Relaxed surfaces of Al7P9Zn2K2 (Imm2)

Miller indices refer to the conventional cell with roughly a = 3.9 Å, b = 40.0 Å, c = 5.5 Å. A slab's termination, or an adsorbate's site, needn't be the most stable one. Unless it was free, the lattice is the bulk crystal's, which may come from another functional.

A (010) slab (7 Al, 2 K, 9 P and 2 Zn atoms), relaxed in r2SCAN+rVV10:
20
Lattice="3.9106 0 0 0 5.4729 0 0 0 33.5634" pbc="T T F"
K 0 3.631 7.815
P 1.955 1.465 8.881
Zn 0 0.549 9.702
Al 1.955 2.746 10.929
P 0 4.097 11.016
P 1.955 1.355 12.891
Al 0 5.456 12.954
Al 1.955 2.719 14.839
P 0 4.076 14.867
P 1.955 1.347 16.782
Al 0 5.463 16.782
Al 1.955 2.719 18.725
P 0 4.076 18.697
Al 0 5.456 20.609
P 1.955 1.355 20.673
P 0 4.097 22.548
Al 1.955 2.746 22.634
Zn 0 0.549 23.861
P 1.955 1.465 24.683
K 0 3.631 25.749
